Relaxed surfaces of YSiS3 (R-3)

Miller indices refer to the conventional cell with roughly a = 6.3 Å, c = 19.9 Å. A slab's termination, or an adsorbate's site, needn't be the most stable one. Unless it was free, the lattice is the bulk crystal's, which may come from another functional.

A (0001) slab (12 S, 4 Si and 4 Y atoms), relaxed in r2SCAN:
20
Lattice="6.5261 0 0 -3.263 5.6518 0 0 0 25.3334" pbc="T T F"
S 2.077 0.005 7.65
S 5.483 1.796 7.65
S 2.229 3.851 7.65
Si 0 0 8.198
Y 3.263 1.884 9.319
Y 0 3.768 9.3
Si 0 0 10.439
S 1.036 1.805 10.973
S -2.218 3.852 10.973
S 1.182 5.647 10.973
S -1.036 1.963 14.361
S 2.081 3.773 14.361
S -1.045 5.567 14.361
Si 0 3.768 14.895
Y 0 0 16.033
Y 3.263 1.884 16.015
Si 0 3.768 17.135
S 1.043 1.972 17.683
S -2.077 3.763 17.683
S 1.034 5.569 17.683
